Relaxed structures from a DFT study of HCl adsorbed on bare Ge(111), with adatoms and rest atoms (2×2)

They can include metastable forms and reference structures, such as a clean host or a free molecule. Learned potentials proposed many of the starting structures, and made any amorphous part.

A slab (ClGe75H13), relaxed in r2SCAN+rVV10 with the first 36 atoms held:
89
Lattice="13.8561 0 0 -6.928 11.9997 0 0 0 27" pbc="T T F"
H 0.021 0.011 5.003
H 6.934 0.01 5
H 3.463 1.998 5.003
H 10.391 2.024 5.003
H 0.006 4.01 5
H 6.949 4.011 5.003
H 3.463 6.024 5.003
H 10.391 5.998 5.003
H 0.021 8.011 5.003
H 6.934 8.01 5
H -3.465 10.024 5.003
H 3.463 9.998 5.003
Ge 0 0 6.544
Ge 6.928 0 6.544
Ge 3.464 2 6.544
Ge 10.392 2 6.544
Ge 0 4 6.544
Ge 6.928 4 6.544
Ge -3.464 6 6.544
Ge 3.464 6 6.544
Ge 0 8 6.544
Ge 6.928 8 6.544
Ge -3.464 10 6.544
Ge 3.464 10 6.544
Ge 4.619 0 7.36
Ge 11.547 0 7.36
Ge 1.155 2 7.36
Ge 8.083 2 7.36
Ge -2.309 4 7.36
Ge 4.619 4 7.36
Ge 1.155 6 7.36
Ge 8.083 6 7.36
Ge -2.309 8 7.36
Ge 4.619 8 7.36
Ge -5.773 10 7.36
Ge 1.155 10 7.36
Ge 4.699 0.006 9.793
Ge 11.553 0.005 9.838
Ge 8.047 1.937 9.795
Ge 1.12 2.073 9.796
Ge -2.226 4.006 9.796
Ge 4.621 4.008 9.838
Ge 1.118 5.935 9.796
Ge 8.047 6.074 9.796
Ge -2.307 8.002 9.835
Ge 4.701 8.005 9.795
Ge 8.046 9.935 9.796
Ge 1.12 10.071 9.793
Ge 2.311 0.002 10.24
Ge 9.24 4.004 10.239
Ge 2.312 8.001 10.24
Ge 9.259 0.004 10.724
Ge 5.767 2.02 10.724
Ge 12.697 1.99 10.732
Ge 2.33 4.004 10.732
Ge -1.16 6.02 10.732
Ge 5.768 5.99 10.732
Ge -4.598 8.004 10.733
Ge -1.161 9.987 10.716
Ge 5.767 10.018 10.732
Ge 2.318 0.021 12.622
Ge 9.252 4.025 12.623
Ge 2.324 8.017 12.622
Ge 9.105 0.012 13.224
Ge 5.852 1.891 13.225
Ge -1.061 2.155 13.234
Ge 2.149 4.017 13.234
Ge -1.061 5.869 13.235
Ge 5.861 6.158 13.234
Ge 9.078 8.015 13.236
Ge 5.869 9.868 13.234
Ge -1.074 10.138 13.207
Ge 0.113 0.01 13.773
Ge 3.414 1.925 13.78
Ge 10.351 2.107 13.772
Ge 7.042 4.018 13.773
Ge 10.351 5.929 13.777
Ge 3.417 6.103 13.775
Ge 0.11 8.011 13.77
Ge 3.425 9.917 13.781
Ge -3.508 10.1 13.771
Ge 6.937 0.013 14.402
Ge 0.006 4.01 14.488
Ge 6.935 8.009 14.489
Ge 9.245 4.011 15.207
Ge 2.298 8.012 15.21
Ge -4.602 11.998 15.209
H -0.61 10.839 16.312
Cl -1.097 9.922 17.13

A slab (ClGe75H13), relaxed in r2SCAN+rVV10 with the first 36 atoms held:
89
Lattice="13.8561 0 0 -6.928 11.9997 0 0 0 27" pbc="T T F"
H 0.021 0.011 5.003
H 6.934 0.01 5
H 3.463 1.998 5.003
H 10.391 2.024 5.003
H 0.006 4.01 5
H 6.949 4.011 5.003
H 3.463 6.024 5.003
H 10.391 5.998 5.003
H 0.021 8.011 5.003
H 6.934 8.01 5
H -3.465 10.024 5.003
H 3.463 9.998 5.003
Ge 0 0 6.544
Ge 6.928 0 6.544
Ge 3.464 2 6.544
Ge 10.392 2 6.544
Ge 0 4 6.544
Ge 6.928 4 6.544
Ge -3.464 6 6.544
Ge 3.464 6 6.544
Ge 0 8 6.544
Ge 6.928 8 6.544
Ge -3.464 10 6.544
Ge 3.464 10 6.544
Ge 4.619 0 7.36
Ge 11.547 0 7.36
Ge 1.155 2 7.36
Ge 8.083 2 7.36
Ge -2.309 4 7.36
Ge 4.619 4 7.36
Ge 1.155 6 7.36
Ge 8.083 6 7.36
Ge -2.309 8 7.36
Ge 4.619 8 7.36
Ge -5.773 10 7.36
Ge 1.155 10 7.36
Ge 4.701 0.004 9.796
Ge 11.549 0.003 9.838
Ge 8.045 1.934 9.795
Ge 1.12 2.072 9.795
Ge -2.23 4.006 9.795
Ge 4.625 4.006 9.836
Ge 1.12 5.939 9.794
Ge 8.045 6.073 9.796
Ge -2.308 8.009 9.836
Ge 4.7 8.005 9.795
Ge 8.044 9.934 9.795
Ge 1.119 10.073 9.795
Ge 2.311 0.001 10.239
Ge 9.237 4.002 10.239
Ge 2.313 8.005 10.244
Ge 9.257 0.003 10.732
Ge 5.767 2.019 10.731
Ge 12.695 1.989 10.724
Ge 2.332 4.004 10.72
Ge -1.162 6.022 10.72
Ge 5.767 5.99 10.733
Ge -4.599 8.003 10.731
Ge -1.16 9.989 10.732
Ge 5.766 10.018 10.732
Ge 2.323 0.016 12.622
Ge 9.245 4.02 12.622
Ge 2.324 8.025 12.623
Ge 9.075 0.006 13.234
Ge 5.868 1.864 13.233
Ge -1.086 2.119 13.226
Ge 2.171 4.013 13.216
Ge -1.074 5.887 13.216
Ge 5.857 6.151 13.236
Ge 9.073 8.013 13.233
Ge 5.86 9.862 13.234
Ge -1.066 10.148 13.236
Ge 3.423 1.921 13.775
Ge 10.332 2.097 13.775
Ge 7.035 4.008 13.77
Ge 10.344 5.925 13.776
Ge 3.413 6.104 13.777
Ge 0.116 8.008 13.776
Ge 3.418 9.921 13.787
Ge -3.51 10.097 13.77
Ge -6.814 11.996 13.775
Ge -0.001 3.998 14.387
Ge 6.932 0.005 14.488
Ge 6.93 8.005 14.488
Ge 2.317 0.008 15.207
Ge 9.241 4.01 15.207
Ge 2.295 7.979 15.222
H 0.474 4.888 16.407
Cl 0.865 5.625 17.447

A slab (ClGe75H13), relaxed in r2SCAN+rVV10 with the first 36 atoms held:
89
Lattice="13.8561 0 0 -6.928 11.9997 0 0 0 27" pbc="T T F"
H 0.021 0.011 5.003
H 6.934 0.01 5
H 3.463 1.998 5.003
H 10.391 2.024 5.003
H 0.006 4.01 5
H 6.949 4.011 5.003
H 3.463 6.024 5.003
H 10.391 5.998 5.003
H 0.021 8.011 5.003
H 6.934 8.01 5
H -3.465 10.024 5.003
H 3.463 9.998 5.003
Ge 0 0 6.544
Ge 6.928 0 6.544
Ge 3.464 2 6.544
Ge 10.392 2 6.544
Ge 0 4 6.544
Ge 6.928 4 6.544
Ge -3.464 6 6.544
Ge 3.464 6 6.544
Ge 0 8 6.544
Ge 6.928 8 6.544
Ge -3.464 10 6.544
Ge 3.464 10 6.544
Ge 4.619 0 7.36
Ge 11.547 0 7.36
Ge 1.155 2 7.36
Ge 8.083 2 7.36
Ge -2.309 4 7.36
Ge 4.619 4 7.36
Ge 1.155 6 7.36
Ge 8.083 6 7.36
Ge -2.309 8 7.36
Ge 4.619 8 7.36
Ge -5.773 10 7.36
Ge 1.155 10 7.36
Ge 4.701 0.005 9.796
Ge 11.549 0.003 9.838
Ge 8.045 1.934 9.795
Ge 1.12 2.072 9.795
Ge -2.229 4.006 9.795
Ge 4.625 4.006 9.836
Ge 1.12 5.939 9.794
Ge 8.046 6.073 9.796
Ge -2.308 8.009 9.836
Ge 4.7 8.005 9.795
Ge 8.045 9.934 9.795
Ge 1.119 10.073 9.795
Ge 2.311 0.001 10.239
Ge 9.237 4.002 10.239
Ge 2.313 8.005 10.244
Ge 9.257 0.003 10.732
Ge 5.767 2.019 10.731
Ge 12.695 1.989 10.724
Ge 2.332 4.005 10.72
Ge -1.162 6.022 10.72
Ge 5.767 5.99 10.733
Ge -4.599 8.003 10.731
Ge -1.16 9.989 10.732
Ge 5.766 10.018 10.732
Ge 2.322 0.017 12.622
Ge 9.245 4.02 12.622
Ge 2.324 8.025 12.623
Ge 9.075 0.007 13.234
Ge 5.867 1.864 13.233
Ge -1.086 2.12 13.226
Ge 2.171 4.014 13.216
Ge -1.074 5.887 13.215
Ge 5.857 6.151 13.236
Ge 9.073 8.013 13.233
Ge 5.86 9.862 13.234
Ge -1.066 10.148 13.236
Ge 3.423 1.921 13.775
Ge 10.332 2.097 13.775
Ge 7.035 4.008 13.77
Ge 10.345 5.925 13.775
Ge 3.412 6.105 13.777
Ge 0.115 8.008 13.775
Ge 3.418 9.921 13.787
Ge -3.511 10.097 13.77
Ge -6.814 11.997 13.775
Ge 0 3.999 14.388
Ge 6.931 0.005 14.488
Ge 6.93 8.005 14.488
Ge 2.317 0.008 15.207
Ge 9.241 4.01 15.207
Ge 2.294 7.98 15.222
H 0.447 4.906 16.41
Cl 0.815 5.654 17.45

A slab (ClGe75H13), relaxed in r2SCAN+rVV10 with the first 36 atoms held:
89
Lattice="13.8561 0 0 -6.928 11.9997 0 0 0 27" pbc="T T F"
H 0.021 0.011 5.003
H 6.934 0.01 5
H 3.463 1.998 5.003
H 10.391 2.024 5.003
H 0.006 4.01 5
H 6.949 4.011 5.003
H 3.463 6.024 5.003
H 10.391 5.998 5.003
H 0.021 8.011 5.003
H 6.934 8.01 5
H -3.465 10.024 5.003
H 3.463 9.998 5.003
Ge 0 0 6.544
Ge 6.928 0 6.544
Ge 3.464 2 6.544
Ge 10.392 2 6.544
Ge 0 4 6.544
Ge 6.928 4 6.544
Ge -3.464 6 6.544
Ge 3.464 6 6.544
Ge 0 8 6.544
Ge 6.928 8 6.544
Ge -3.464 10 6.544
Ge 3.464 10 6.544
Ge 4.619 0 7.36
Ge 11.547 0 7.36
Ge 1.155 2 7.36
Ge 8.083 2 7.36
Ge -2.309 4 7.36
Ge 4.619 4 7.36
Ge 1.155 6 7.36
Ge 8.083 6 7.36
Ge -2.309 8 7.36
Ge 4.619 8 7.36
Ge -5.773 10 7.36
Ge 1.155 10 7.36
Ge 4.701 0.004 9.796
Ge 11.549 0.003 9.838
Ge 8.046 1.934 9.796
Ge 1.12 2.072 9.795
Ge -2.229 4.006 9.795
Ge 4.626 4.006 9.836
Ge 1.12 5.939 9.794
Ge 8.046 6.073 9.796
Ge -2.307 8.009 9.836
Ge 4.701 8.005 9.795
Ge 8.045 9.934 9.796
Ge 1.119 10.073 9.795
Ge 2.312 0.001 10.239
Ge 9.238 4.002 10.239
Ge 2.313 8.005 10.243
Ge 9.257 0.003 10.732
Ge 5.767 2.019 10.731
Ge 12.696 1.989 10.724
Ge 2.332 4.005 10.72
Ge -1.161 6.022 10.72
Ge 5.767 5.99 10.733
Ge -4.599 8.003 10.731
Ge -1.159 9.989 10.733
Ge 5.767 10.018 10.732
Ge 2.323 0.016 12.622
Ge 9.245 4.02 12.622
Ge 2.324 8.025 12.623
Ge 9.075 0.007 13.234
Ge 5.868 1.864 13.233
Ge -1.085 2.12 13.227
Ge 2.171 4.013 13.216
Ge -1.073 5.887 13.216
Ge 5.858 6.151 13.236
Ge 9.073 8.013 13.233
Ge 5.861 9.862 13.234
Ge -1.065 10.148 13.236
Ge 3.424 1.921 13.775
Ge 10.333 2.097 13.775
Ge 7.036 4.008 13.77
Ge 10.345 5.925 13.775
Ge 3.414 6.104 13.776
Ge 0.117 8.008 13.777
Ge 3.419 9.921 13.786
Ge -3.51 10.097 13.77
Ge -6.813 11.997 13.776
Ge 0 4 14.39
Ge 6.932 0.005 14.488
Ge 6.931 8.005 14.488
Ge 2.317 0.008 15.207
Ge 9.241 4.01 15.207
Ge 2.299 7.978 15.221
H 0.527 4.868 16.416
Cl 0.959 5.58 17.456
